Relaxed structures from a DFT study of interstitial H in amorphous In-Zn oxide (In:Zn = 1:2)

They can include metastable forms and reference structures, such as a clean host or a free molecule. Learned potentials proposed many of the starting structures, and made any amorphous part.

A periodic cell (HIn24O84Zn48, charge -1), relaxed in r2SCAN:
157
Lattice="12.4829 0 0 0 12.4829 0 0 0 12.4829" pbc="T T T"
Zn 2.566 0.074 0.053
In 4.85 7.948 0.303
Zn 11.483 0.908 0.619
O 11.614 2.932 0.641
O 2.283 4.54 0.642
O 8.12 3.778 0.662
O 11.916 8.427 0.653
In 8.256 9.057 0.666
O 8.945 6.891 0.791
O 7.467 11.182 0.822
Zn 5.56 11.478 0.82
O 9.465 0.889 0.998
O 2.82 7.782 0.99
O 2.151 10.861 1.034
O 2.187 1.655 1.064
O 5.051 2.835 1.136
O 5.719 6.066 1.147
H 11.491 11.188 1.218
Zn 9.74 2.908 1.319
Zn 4.217 4.613 1.399
O 11.303 5.738 1.414
In 0.397 4.437 1.591
O 5.103 9.685 1.692
Zn 6.801 3.143 2.004
Zn 3.788 1.715 2.171
In 0.469 11.261 2.311
Zn 12.259 7.751 2.377
O 4.699 12.451 2.442
In 8.276 12.222 2.456
O 12.202 0.751 2.558
In 9.576 5.997 2.716
O 8.374 9.026 2.729
In 3.49 10.684 2.758
Zn 2.755 7.284 2.872
O 9.735 3.859 3.044
O 1.027 6.368 2.959
O 7.411 1.542 3.126
O 3.728 5.577 3.104
Zn 6.494 9.452 3.139
Zn 5.734 6.066 3.171
Zn 1.21 1.696 3.402
O 12.317 9.594 3.394
O 0.596 3.66 3.489
O 6.231 4.241 3.497
O 9.804 11.451 3.519
O 1.968 11.82 3.671
O 3.027 2.406 3.835
O 10.802 7.403 3.777
In 10.156 9.46 3.835
O 2.935 8.955 3.925
O 6.779 11.273 3.937
Zn 5.807 0.573 3.964
O 5.714 7.849 3.983
Zn 11.024 0.292 4.083
Zn 8.71 2.575 4.175
Zn 11.307 3.535 4.249
In 2.569 4.424 4.383
O 8.356 6.156 4.371
Zn 0.079 6.028 4.586
Zn 1.151 9.208 4.789
O 10.457 1.947 4.93
Zn 7.107 7.311 5.248
Zn 4.343 8.486 5.308
O 5.333 1.582 5.534
In 5.941 3.715 5.457
O 10.986 5.035 5.528
Zn 1.328 12.091 5.503
O 1.027 1.605 5.586
O 0.423 7.657 5.733
Zn 7.122 10.808 5.743
O 11.753 12.039 5.735
O 7.95 3.115 5.881
O 1.323 5.087 5.941
Zn 10.987 7.515 5.916
In 3.111 1.87 5.996
O 3.913 3.915 6.044
O 10.298 9.416 5.968
In 8.846 5.135 6.17
O 3.772 6.973 6.345
O 7.193 8.974 6.268
O 6.657 5.642 6.366
O 1.186 10.315 6.382
O 3.269 12.329 6.496
O 4.671 9.914 6.632
In 11.61 1.401 6.738
Zn 5.167 0.062 6.916
Zn 11.7 10.508 6.883
Zn 8.081 1.446 6.972
O 7.111 12.201 7.047
Zn 12.186 4.779 7.074
In 1.827 6.869 7.093
O 9.615 6.963 7.153
Zn 8.884 8.784 7.172
Zn 5.233 6.345 7.452
In 2.886 10.442 7.545
O 9.826 1.178 7.809
Zn 3.384 4.236 7.924
O 11.831 3.184 7.984
Zn 6.022 9.45 8.002
O 2.687 2.417 8.126
O 8.995 4.633 8.258
O 12.294 6.373 8.354
O 2.097 8.555 8.481
O 12.34 0.578 8.71
O 5.087 0.903 8.735
Zn 9.545 2.881 8.72
O 5.299 4.565 8.658
O 7.509 2.122 8.804
O 2.563 5.718 8.773
O 11.628 10.212 8.809
Zn 5.687 2.698 8.875
O 5.432 7.695 8.883
O 8.197 9.137 8.914
In 10.084 6.305 9.143
In 0.884 2.337 9.168
Zn 7.287 4.929 9.204
In 7 0.033 9.409
O 2.738 11.406 9.373
Zn 3.377 0.963 9.546
O 5.91 10.724 9.473
In 0.238 8.472 9.602
Zn 10.512 0.656 9.806
In 3.456 7.498 9.792
Zn 0.756 5.472 9.896
In 9.778 9.983 9.918
Zn 7.057 7.995 10.033
In 0.697 11.739 10.101
O 8.947 11.941 10.092
O 8.161 6.38 10.259
O 10.736 8.028 10.276
Zn 4.316 10.811 10.517
O 9.869 2.462 10.617
O 0.816 3.697 10.715
Zn 4.739 4.548 10.72
O 1.845 0.995 10.791
O 11.083 5.392 10.795
O 4.008 2.767 10.859
O 1.341 7.097 10.873
O 6.691 4.207 10.958
O 0.651 9.925 11.147
O 3.766 9.081 11.242
Zn 11.321 3.559 11.306
O 7.002 1.033 11.431
Zn 8.005 2.715 11.357
O 4.138 6.238 11.359
O 11.579 12.372 11.419
Zn 5.234 1.686 11.95
Zn 2.261 2.831 11.931
O 4.421 12.243 11.94
O 6.774 8.163 11.968
O 9.649 10.048 12.008
Zn 8.615 12.287 12.019
In 10.87 6.926 12.191
In 7.424 5.733 12.291
Zn 2.328 6.267 12.308
Zn 2.047 9.236 12.327
Zn 11.565 10.212 12.382

A periodic cell (HIn24O84Zn48, charge -1), relaxed in HSE06:
157
Lattice="12.4829 0 0 0 12.4829 0 0 0 12.4829" pbc="T T T"
Zn 2.583 0.068 0.024
In 4.857 7.95 0.287
Zn 11.483 0.917 0.629
O 11.617 2.943 0.644
O 2.26 4.553 0.622
O 11.912 8.402 0.633
O 8.11 3.78 0.671
In 8.26 9.06 0.663
O 8.937 6.883 0.799
O 7.476 11.191 0.834
Zn 5.561 11.469 0.842
O 9.468 0.895 1.007
O 2.211 1.659 1
O 2.841 7.796 0.979
O 2.153 10.869 1.039
O 5.715 6.062 1.129
O 5.037 2.824 1.151
H 11.521 11.203 1.219
Zn 9.744 2.926 1.322
Zn 4.196 4.599 1.393
O 11.285 5.724 1.412
In 0.393 4.45 1.591
O 5.099 9.677 1.698
Zn 6.784 3.141 2.015
Zn 3.751 1.697 2.171
In 0.485 11.27 2.319
Zn 12.24 7.767 2.372
In 8.289 12.224 2.456
O 4.68 12.437 2.455
O 12.219 0.744 2.582
In 9.579 6.003 2.725
O 8.387 9.043 2.713
In 3.485 10.667 2.753
O 1.015 6.386 2.926
Zn 2.748 7.278 2.851
O 9.721 3.871 3.049
O 7.423 1.534 3.126
O 3.712 5.564 3.098
Zn 6.502 9.447 3.135
Zn 5.718 6.063 3.153
O 12.307 9.607 3.386
Zn 1.156 1.733 3.485
O 0.581 3.698 3.493
O 6.23 4.246 3.514
O 9.8 11.456 3.527
O 1.972 11.763 3.693
O 3.002 2.409 3.836
O 10.788 7.424 3.759
In 10.157 9.471 3.833
O 2.934 8.942 3.914
O 6.794 11.27 3.934
Zn 5.818 0.563 3.955
O 5.724 7.841 3.985
Zn 11.023 0.288 4.102
Zn 8.707 2.582 4.184
Zn 11.283 3.559 4.256
In 2.591 4.417 4.393
O 8.38 6.164 4.389
Zn 0.121 6.029 4.575
Zn 1.147 9.206 4.779
O 10.464 1.954 4.933
Zn 7.106 7.307 5.253
Zn 4.332 8.468 5.3
O 5.326 1.58 5.52
In 5.947 3.716 5.464
O 10.986 5.067 5.522
Zn 1.326 12.086 5.516
O 1.035 1.597 5.592
O 0.424 7.648 5.73
Zn 7.16 10.817 5.736
O 11.749 12.052 5.765
O 7.947 3.127 5.886
O 1.344 5.092 5.924
Zn 10.973 7.497 5.886
In 3.119 1.861 5.986
O 3.924 3.899 6.037
O 10.294 9.408 5.956
In 8.842 5.145 6.182
O 3.761 6.965 6.35
O 7.197 8.985 6.274
O 6.658 5.642 6.371
O 1.18 10.307 6.38
O 3.267 12.339 6.53
O 4.639 9.893 6.632
In 11.591 1.404 6.75
Zn 5.176 0.09 6.929
Zn 11.694 10.495 6.885
Zn 8.061 1.457 6.986
O 7.114 12.203 7.042
Zn 12.189 4.788 7.059
In 1.823 6.865 7.094
O 9.622 6.957 7.164
Zn 8.885 8.768 7.177
Zn 5.223 6.34 7.458
In 2.872 10.427 7.533
O 9.814 1.205 7.819
O 11.885 3.171 7.94
Zn 3.403 4.221 7.927
Zn 6.003 9.444 7.986
O 2.694 2.404 8.11
O 8.999 4.643 8.261
O 12.294 6.355 8.348
O 2.082 8.543 8.48
O 12.333 0.58 8.718
O 5.304 4.565 8.665
O 5.094 0.876 8.758
O 7.477 2.124 8.815
Zn 9.473 2.877 8.75
O 2.576 5.718 8.758
O 11.621 10.203 8.82
O 5.427 7.698 8.887
O 8.228 9.127 8.928
Zn 5.643 2.681 9.042
In 0.894 2.329 9.143
Zn 7.283 4.942 9.199
In 10.086 6.309 9.151
In 7.009 0.028 9.41
O 2.721 11.37 9.361
Zn 3.343 0.883 9.453
O 5.93 10.721 9.459
In 0.241 8.477 9.619
Zn 10.509 0.663 9.819
In 3.449 7.506 9.782
Zn 0.765 5.474 9.88
In 9.785 9.98 9.929
Zn 7.063 8.003 10.037
In 0.683 11.744 10.103
O 8.947 11.935 10.101
O 8.162 6.383 10.272
O 10.75 8.019 10.276
Zn 4.337 10.807 10.502
O 9.867 2.469 10.626
O 1.863 0.987 10.746
O 0.819 3.686 10.681
Zn 4.758 4.598 10.722
O 4.065 2.796 10.827
O 11.073 5.397 10.8
O 1.349 7.098 10.853
O 6.704 4.219 10.959
O 0.658 9.937 11.144
O 3.776 9.082 11.229
Zn 11.334 3.563 11.301
O 7 1.039 11.425
Zn 8.002 2.719 11.379
O 4.135 6.271 11.353
O 11.591 12.385 11.422
Zn 2.28 2.835 11.887
O 4.44 12.226 11.939
Zn 5.218 1.673 11.958
O 6.776 8.185 11.979
O 9.657 10.022 12.009
Zn 8.599 12.304 12.024
In 10.852 6.914 12.195
In 7.433 5.727 12.297
Zn 2.33 6.29 12.304
Zn 2.074 9.26 12.316
Zn 11.571 10.192 12.39

A periodic cell (HIn24O84Zn48, charge +1), relaxed in r2SCAN:
157
Lattice="12.4829 0 0 0 12.4829 0 0 0 12.4829" pbc="T T T"
Zn 2.592 0.056 0.088
H 7.499 3.596 0.053
O 12.294 11.909 0.08
In 4.872 7.958 0.335
O 2.322 4.525 0.589
In 8.437 9.033 0.644
O 11.563 2.95 0.657
O 8.986 6.851 0.719
Zn 11.485 1 0.849
O 7.484 11.149 0.832
Zn 5.581 11.437 0.839
O 9.46 0.925 0.938
O 7.967 3.856 0.877
O 11.334 8.512 0.874
O 2.817 7.762 0.953
O 2.222 1.656 1.056
O 5.039 2.805 1.139
O 5.702 6.074 1.122
O 2.293 10.813 1.053
Zn 9.655 2.902 1.299
Zn 4.203 4.609 1.386
O 11.358 5.725 1.388
In 0.454 4.433 1.568
O 5.127 9.661 1.716
Zn 3.785 1.679 2.211
Zn 6.659 3.081 2.196
In 0.566 11.352 2.18
Zn 12.278 7.747 2.327
In 8.304 12.227 2.423
O 4.749 12.437 2.473
O 12.242 0.728 2.683
In 9.583 6.042 2.659
O 8.412 8.942 2.707
Zn 2.764 7.288 2.849
In 3.543 10.668 2.816
O 1.03 6.395 2.91
O 9.707 3.887 2.996
O 3.71 5.576 3.09
Zn 6.558 9.426 3.114
O 7.439 1.518 3.166
Zn 5.711 6.072 3.166
O 12.388 9.656 3.236
O 9.984 11.391 3.193
Zn 1.228 1.706 3.49
O 0.627 3.674 3.478
O 6.132 4.253 3.589
In 10.219 9.428 3.729
O 2.011 11.828 3.669
O 10.853 7.38 3.78
O 3.055 2.397 3.882
O 2.947 8.934 3.932
O 6.9 11.262 3.929
Zn 5.848 0.534 4.004
O 5.713 7.852 3.982
Zn 11.005 0.189 4.116
Zn 11.299 3.563 4.148
Zn 8.732 2.591 4.18
O 8.365 6.161 4.331
In 2.613 4.415 4.408
Zn 0.099 6.029 4.55
Zn 1.136 9.212 4.713
O 10.491 1.934 4.819
Zn 7.117 7.304 5.218
Zn 4.35 8.492 5.309
In 5.927 3.695 5.539
O 10.995 4.984 5.52
Zn 1.348 12.054 5.491
O 5.328 1.523 5.581
O 1.047 1.606 5.607
O 0.434 7.661 5.703
Zn 7.244 10.835 5.737
O 11.751 12.039 5.798
O 7.946 3.126 5.865
O 1.342 5.104 5.933
Zn 10.997 7.529 5.878
O 10.306 9.447 5.885
In 3.132 1.854 6.046
O 3.904 3.902 6.126
In 8.855 5.145 6.122
O 7.175 8.986 6.235
O 6.676 5.634 6.368
O 3.775 7.016 6.407
O 1.164 10.259 6.358
In 11.633 1.473 6.595
O 4.63 9.984 6.621
O 3.166 12.316 6.57
Zn 11.711 10.462 6.896
Zn 5.12 12.396 6.868
Zn 7.987 1.529 7.028
Zn 12.206 4.818 7.05
In 1.816 6.876 7.095
O 9.629 6.972 7.11
Zn 8.894 8.791 7.09
O 7.121 12.189 7.073
Zn 5.252 6.305 7.428
O 9.822 1.376 7.646
In 2.82 10.387 7.567
Zn 6.011 9.427 7.902
O 11.926 3.163 7.952
Zn 3.34 4.236 8.002
O 2.669 2.385 8.184
O 8.961 4.632 8.219
O 12.285 6.366 8.369
Zn 9.991 3.113 8.584
O 2.083 8.493 8.565
O 5.013 0.713 8.714
O 5.286 4.516 8.717
O 7.321 2.097 8.821
O 2.514 5.735 8.844
O 5.476 7.693 8.812
O 8.247 9.148 8.844
O 11.666 10.162 8.835
O 12.203 0.494 9.028
Zn 5.422 2.567 9.002
Zn 7.23 4.876 9.15
In 9.942 6.353 9.136
In 0.87 2.238 9.234
Zn 10.311 0.648 9.414
O 2.692 11.292 9.431
In 6.928 12.382 9.36
Zn 3.305 0.78 9.489
O 5.946 10.546 9.519
In 0.196 8.349 9.612
In 3.595 7.483 9.714
Zn 0.707 5.393 9.885
In 9.795 9.964 9.878
Zn 7.027 8.154 10.009
O 8.955 11.942 9.987
O 7.988 6.423 10.131
O 10.666 8.009 10.299
In 0.714 11.625 10.283
O 9.949 2.381 10.434
Zn 4.344 10.772 10.537
Zn 8.005 2.492 10.643
O 0.783 3.641 10.736
O 10.825 5.276 10.731
O 1.852 0.939 10.806
O 4.125 2.732 10.817
Zn 4.827 4.539 10.793
O 6.831 4.139 11.056
O 0.782 6.881 11.188
O 3.802 9.019 11.214
O 0.648 9.743 11.178
Zn 11.281 3.521 11.319
O 4.116 6.227 11.326
O 7.022 0.953 11.363
Zn 2.321 2.814 11.919
O 4.448 12.201 11.944
Zn 5.28 1.622 11.981
O 6.826 8.184 11.981
O 9.642 10.271 11.953
Zn 8.6 12.237 11.99
In 11.051 6.833 12.119
In 7.397 5.936 12.195
Zn 2.295 6.278 12.243
Zn 2.152 9.269 12.325
Zn 11.545 10.132 12.442

A periodic cell (HIn24O84Zn48, charge +1), relaxed in HSE06:
157
Lattice="12.4829 0 0 0 12.4829 0 0 0 12.4829" pbc="T T T"
Zn 2.517 0.017 0.009
H 7.487 3.621 0.056
In 4.867 7.962 0.313
O 12.265 11.878 0.29
O 2.29 4.543 0.607
In 8.418 9.038 0.638
O 11.559 2.954 0.681
O 8.972 6.86 0.734
O 11.405 8.49 0.811
O 7.471 11.162 0.841
Zn 5.555 11.437 0.836
Zn 11.474 1.007 0.94
O 7.954 3.855 0.883
O 2.829 7.778 0.929
O 9.443 0.922 0.975
O 2.224 1.638 0.965
O 5.689 6.08 1.101
O 2.293 10.811 1.063
O 5.012 2.793 1.15
Zn 9.644 2.911 1.312
Zn 4.184 4.593 1.401
O 11.319 5.703 1.376
In 0.434 4.458 1.591
O 5.122 9.651 1.704
Zn 3.716 1.651 2.187
Zn 6.639 3.071 2.192
In 0.581 11.382 2.225
Zn 12.249 7.788 2.34
In 8.277 12.224 2.437
O 4.715 12.43 2.466
In 9.584 6.044 2.665
O 8.42 8.989 2.687
O 12.246 0.753 2.777
Zn 2.745 7.282 2.811
In 3.537 10.649 2.797
O 1.004 6.42 2.87
O 9.69 3.891 3.011
O 3.694 5.575 3.095
Zn 5.704 6.074 3.14
Zn 6.554 9.434 3.103
O 7.432 1.519 3.174
O 12.346 9.69 3.248
O 9.875 11.427 3.362
O 0.6 3.743 3.511
Zn 1.157 1.779 3.6
O 6.118 4.258 3.583
O 2.026 11.767 3.701
O 10.823 7.412 3.754
In 10.201 9.454 3.753
O 3.017 2.404 3.878
O 2.941 8.915 3.907
O 6.852 11.263 3.93
Zn 5.824 0.535 3.985
O 5.736 7.842 3.972
Zn 10.991 0.208 4.173
Zn 8.729 2.583 4.196
Zn 11.263 3.591 4.182
O 8.39 6.164 4.347
In 2.647 4.415 4.431
Zn 0.16 6.015 4.541
Zn 1.129 9.206 4.696
O 10.494 1.962 4.88
Zn 7.132 7.312 5.218
Zn 4.339 8.438 5.268
In 5.935 3.708 5.526
O 10.998 5.038 5.529
Zn 1.357 12.057 5.505
O 5.323 1.545 5.561
O 1.059 1.608 5.661
O 0.44 7.643 5.693
Zn 7.247 10.848 5.728
Zn 10.984 7.482 5.836
O 11.774 12.048 5.835
O 7.939 3.147 5.872
O 1.368 5.098 5.936
O 10.328 9.418 5.896
In 3.144 1.848 6.04
O 3.92 3.887 6.125
In 8.846 5.155 6.14
O 7.218 8.999 6.236
O 6.674 5.639 6.362
O 3.761 6.995 6.408
O 1.182 10.247 6.351
In 11.638 1.461 6.644
O 4.654 9.927 6.565
O 3.208 12.316 6.564
Zn 11.726 10.434 6.873
Zn 5.152 12.464 6.881
Zn 7.995 1.555 7.046
Zn 12.215 4.822 7.044
In 1.809 6.87 7.101
O 9.638 6.96 7.129
Zn 8.917 8.777 7.108
O 7.133 12.205 7.071
Zn 5.247 6.3 7.426
In 2.876 10.343 7.481
O 9.82 1.403 7.663
Zn 6.018 9.417 7.877
O 11.945 3.173 7.962
Zn 3.347 4.22 8.005
O 2.672 2.37 8.181
O 8.968 4.639 8.229
O 12.311 6.365 8.368
Zn 10.016 3.133 8.604
O 2.083 8.479 8.559
O 5.035 0.718 8.736
O 5.296 4.514 8.721
O 7.327 2.099 8.842
O 2.529 5.73 8.836
O 5.477 7.694 8.809
O 11.699 10.173 8.842
O 12.192 0.508 8.927
O 8.292 9.137 8.868
Zn 5.433 2.566 9.049
In 9.943 6.357 9.146
In 0.88 2.221 9.231
Zn 7.243 4.87 9.168
O 2.742 11.237 9.327
Zn 3.296 0.738 9.428
Zn 10.303 0.666 9.417
In 6.949 12.382 9.361
O 5.972 10.552 9.481
In 0.215 8.322 9.629
In 3.597 7.483 9.701
Zn 0.724 5.383 9.882
In 9.817 9.962 9.898
Zn 7.038 8.149 10.001
In 0.745 11.531 10.007
O 8.974 11.936 10.005
O 8.001 6.421 10.152
O 10.69 8.007 10.283
O 9.961 2.388 10.448
Zn 4.373 10.761 10.508
O 1.801 0.819 10.708
Zn 8.01 2.482 10.663
O 0.796 3.615 10.725
O 10.844 5.281 10.728
O 4.114 2.75 10.821
Zn 4.839 4.554 10.786
O 6.839 4.152 11.071
O 0.661 9.797 11.136
O 0.797 6.878 11.174
O 3.807 9.018 11.192
Zn 11.298 3.523 11.339
O 4.109 6.238 11.31
O 7.01 0.947 11.358
Zn 2.329 2.846 11.915
O 4.427 12.185 11.919
Zn 5.244 1.602 11.98
O 6.822 8.187 11.98
O 9.639 10.246 11.959
Zn 8.59 12.242 12.009
In 11.052 6.825 12.118
In 7.395 5.95 12.205
Zn 2.303 6.288 12.243
Zn 2.159 9.303 12.309
Zn 11.559 10.148 12.432

A periodic cell (HIn24O84Zn48, charge +1), relaxed in r2SCAN:
157
Lattice="12.4829 0 0 0 12.4829 0 0 0 12.4829" pbc="T T T"
Zn 2.381 0.011 0.031
O 12.312 11.907 0.243
In 4.882 7.96 0.309
O 8.05 3.807 0.648
O 2.318 4.563 0.616
In 8.418 9.02 0.644
O 11.635 2.983 0.67
O 8.982 6.864 0.746
O 9.469 0.992 0.797
O 11.444 8.523 0.825
O 7.475 11.159 0.804
Zn 5.557 11.445 0.815
Zn 11.501 1.031 0.901
O 2.829 7.79 0.946
O 2.212 1.645 1.015
O 5.046 2.809 1.1
O 5.694 6.076 1.102
O 2.267 10.8 1.081
Zn 9.731 3.048 1.248
Zn 4.216 4.615 1.374
O 11.362 5.755 1.418
In 0.477 4.502 1.626
O 5.129 9.671 1.702
Zn 6.752 3.151 2.037
Zn 3.771 1.676 2.173
In 0.538 11.371 2.236
Zn 12.289 7.782 2.347
In 8.317 12.27 2.363
O 4.751 12.451 2.448
O 12.237 0.784 2.735
In 9.595 6.083 2.682
O 8.425 8.964 2.71
Zn 2.786 7.307 2.84
In 3.54 10.685 2.804
O 1.045 6.423 2.939
O 9.726 3.928 2.991
O 7.456 1.559 3.08
O 3.731 5.588 3.092
Zn 5.726 6.093 3.13
Zn 6.565 9.457 3.087
O 9.994 11.431 3.139
O 12.376 9.672 3.282
Zn 1.229 1.739 3.511
O 0.632 3.714 3.52
O 6.223 4.274 3.49
In 10.214 9.473 3.749
O 2.021 11.844 3.674
O 3.063 2.421 3.843
O 10.86 7.422 3.783
Zn 5.871 0.571 3.949
O 2.959 8.947 3.934
O 6.916 11.296 3.89
O 5.75 7.861 3.955
Zn 10.969 0.229 4.125
Zn 8.722 2.637 4.122
Zn 11.295 3.589 4.168
In 2.616 4.439 4.407
O 8.422 6.165 4.375
Zn 0.121 6.035 4.582
Zn 1.15 9.219 4.73
O 10.467 1.972 4.829
Zn 7.149 7.308 5.2
Zn 4.387 8.474 5.277
In 5.949 3.731 5.442
O 5.39 1.573 5.531
O 11.018 5.016 5.537
Zn 1.337 12.081 5.482
O 1.076 1.613 5.602
O 0.433 7.679 5.727
Zn 7.189 10.803 5.692
O 7.955 3.125 5.838
O 11.749 12.061 5.772
Zn 10.982 7.509 5.861
O 10.317 9.443 5.9
In 3.165 1.858 6
O 1.353 5.102 5.965
O 3.929 3.909 6.068
In 8.875 5.126 6.162
O 7.231 8.974 6.22
O 6.687 5.634 6.338
O 3.784 7.012 6.378
O 1.193 10.298 6.365
O 3.28 12.314 6.469
In 11.647 1.516 6.593
O 4.727 9.926 6.591
Zn 5.177 0.007 6.878
Zn 8 1.449 6.867
Zn 11.722 10.48 6.864
O 7.127 12.175 7.029
Zn 12.206 4.761 7.083
In 1.831 6.887 7.085
Zn 8.919 8.762 7.111
O 9.656 6.948 7.152
Zn 5.267 6.325 7.395
In 2.927 10.398 7.467
O 9.81 1.269 7.585
Zn 3.339 4.22 7.936
Zn 6.103 9.47 7.939
O 11.878 3.137 7.981
O 2.658 2.392 8.132
O 8.948 4.59 8.258
O 12.301 6.328 8.409
O 5.274 4.53 8.625
O 2.089 8.513 8.551
O 12.319 0.416 8.722
O 5.1 0.889 8.7
Zn 9.443 2.837 8.74
O 7.544 2.069 8.801
Zn 5.716 2.679 8.799
O 2.579 5.751 8.807
O 5.521 7.704 8.805
O 8.214 9.163 8.843
O 11.662 10.167 8.821
Zn 10.455 0.387 9.18
In 0.849 2.215 9.181
Zn 7.219 4.973 9.174
In 10.016 6.259 9.15
O 2.837 11.35 9.297
In 7.003 0.009 9.366
Zn 3.383 0.975 9.525
O 5.981 10.681 9.483
In 0.206 8.318 9.613
In 3.625 7.539 9.689
Zn 0.866 5.397 9.845
In 9.788 9.908 9.894
Zn 7.07 8.086 10.029
In 0.832 11.526 9.96
O 9.021 11.946 9.995
O 8.075 6.419 10.181
O 10.683 7.983 10.28
O 10.359 2.142 10.438
Zn 4.376 10.814 10.499
O 1.757 0.85 10.717
O 0.869 3.648 10.681
Zn 4.632 4.527 10.683
O 3.953 2.71 10.828
O 10.707 5.228 10.84
O 6.579 4.307 10.959
O 0.692 9.795 11.112
H 9.833 1.778 11.17
O 0.762 6.857 11.177
O 3.826 9.062 11.194
Zn 11.468 3.587 11.328
O 4.048 6.249 11.289
O 6.932 0.947 11.417
Zn 7.41 2.733 11.659
Zn 5.041 1.545 11.979
Zn 2.267 2.85 11.956
O 6.828 8.186 11.976
O 9.659 10.242 11.961
O 4.338 12.177 11.957
Zn 8.624 12.166 11.967
In 11.043 6.836 12.134
In 7.431 5.827 12.238
Zn 2.281 6.314 12.252
Zn 2.173 9.31 12.314
Zn 11.594 10.168 12.414

A periodic cell (HIn24O84Zn48, charge +1), relaxed in HSE06:
157
Lattice="12.4829 0 0 0 12.4829 0 0 0 12.4829" pbc="T T T"
Zn 2.394 0.003 0.006
In 4.881 7.962 0.291
O 12.281 11.887 0.309
O 2.291 4.571 0.618
In 8.41 9.013 0.638
O 11.634 2.988 0.674
O 8.043 3.811 0.659
O 9.463 0.991 0.811
O 8.966 6.86 0.761
O 11.471 8.501 0.786
O 7.476 11.172 0.813
Zn 5.552 11.442 0.824
Zn 11.492 1.032 0.934
O 2.844 7.796 0.927
O 2.226 1.637 0.978
O 5.036 2.804 1.11
O 5.681 6.079 1.088
O 2.266 10.803 1.076
Zn 9.732 3.063 1.258
Zn 4.199 4.606 1.378
O 11.334 5.737 1.407
In 0.463 4.521 1.632
O 5.124 9.662 1.697
Zn 6.74 3.149 2.05
Zn 3.746 1.663 2.173
In 0.555 11.381 2.246
Zn 12.26 7.807 2.349
In 8.309 12.268 2.369
O 4.731 12.439 2.453
In 9.594 6.086 2.688
O 8.432 8.994 2.69
O 12.245 0.78 2.763
Zn 2.77 7.301 2.813
In 3.534 10.668 2.787
O 1.023 6.442 2.905
O 9.716 3.936 3.001
O 7.463 1.555 3.086
O 3.71 5.581 3.091
Zn 5.706 6.094 3.115
Zn 6.564 9.456 3.081
O 9.935 11.451 3.231
O 12.351 9.695 3.277
O 0.618 3.753 3.526
O 6.212 4.282 3.499
Zn 1.189 1.781 3.556
O 2.024 11.791 3.686
O 3.041 2.425 3.844
O 10.837 7.445 3.764
In 10.201 9.488 3.76
Zn 5.869 0.563 3.942
O 2.954 8.936 3.915
O 6.897 11.292 3.891
O 5.759 7.854 3.956
Zn 8.727 2.634 4.134
Zn 10.979 0.234 4.152
Zn 11.277 3.615 4.185
In 2.635 4.433 4.418
O 8.443 6.172 4.391
Zn 0.164 6.037 4.575
Zn 1.144 9.222 4.716
O 10.48 1.987 4.849
Zn 7.152 7.309 5.202
Zn 4.372 8.451 5.261
In 5.957 3.732 5.441
O 5.385 1.582 5.521
O 11.021 5.052 5.54
Zn 1.341 12.081 5.484
O 1.085 1.609 5.616
O 0.436 7.672 5.72
Zn 7.203 10.809 5.69
O 7.954 3.137 5.843
Zn 10.972 7.487 5.838
O 11.758 12.073 5.802
O 10.321 9.429 5.899
In 3.171 1.852 5.992
O 1.374 5.108 5.953
O 3.941 3.894 6.061
In 8.869 5.136 6.174
O 7.245 8.983 6.225
O 6.685 5.632 6.338
O 3.77 7.003 6.38
O 1.201 10.293 6.361
O 3.297 12.32 6.47
In 11.65 1.519 6.604
O 4.715 9.896 6.581
Zn 5.19 0.044 6.892
Zn 8.009 1.456 6.879
Zn 11.726 10.466 6.858
O 7.134 12.182 7.024
Zn 12.214 4.771 7.073
In 1.825 6.889 7.087
Zn 8.925 8.75 7.12
O 9.659 6.94 7.165
Zn 5.256 6.321 7.39
In 2.936 10.396 7.436
O 9.819 1.295 7.598
Zn 3.344 4.21 7.93
Zn 6.094 9.459 7.927
O 11.932 3.13 7.956
O 2.667 2.379 8.126
O 8.952 4.6 8.264
O 12.311 6.328 8.401
O 5.282 4.522 8.627
O 2.082 8.498 8.553
O 12.314 0.419 8.738
O 5.113 0.88 8.721
O 7.541 2.062 8.807
Zn 5.713 2.671 8.85
Zn 9.418 2.844 8.758
O 2.586 5.747 8.793
O 5.517 7.697 8.807
O 11.662 10.161 8.824
O 8.239 9.15 8.86
Zn 10.448 0.406 9.19
In 0.866 2.202 9.171
Zn 7.224 4.985 9.183
In 10.018 6.265 9.158
O 2.843 11.323 9.264
In 7.013 0.005 9.37
Zn 3.383 0.958 9.508
O 5.996 10.685 9.461
In 0.212 8.313 9.623
In 3.622 7.538 9.678
Zn 0.871 5.397 9.837
In 9.799 9.903 9.899
In 0.848 11.506 9.902
Zn 7.077 8.079 10.028
O 9.026 11.938 10.002
O 8.085 6.415 10.204
O 10.697 7.978 10.275
O 10.344 2.154 10.451
Zn 4.39 10.805 10.478
O 1.761 0.812 10.686
O 0.872 3.633 10.66
Zn 4.644 4.541 10.673
O 3.962 2.72 10.822
O 10.732 5.235 10.831
O 6.587 4.314 10.965
O 0.696 9.817 11.094
H 9.841 1.786 11.19
O 0.774 6.857 11.162
O 3.832 9.056 11.178
Zn 11.482 3.585 11.327
O 4.042 6.257 11.272
O 6.93 0.96 11.408
Zn 7.417 2.74 11.671
Zn 2.273 2.863 11.948
O 4.351 12.165 11.941
Zn 5.032 1.542 11.976
O 6.825 8.189 11.981
O 9.647 10.217 11.956
Zn 8.617 12.169 11.973
In 11.04 6.827 12.131
Zn 2.287 6.32 12.246
In 7.427 5.825 12.251
Zn 2.182 9.323 12.299
Zn 11.59 10.163 12.402
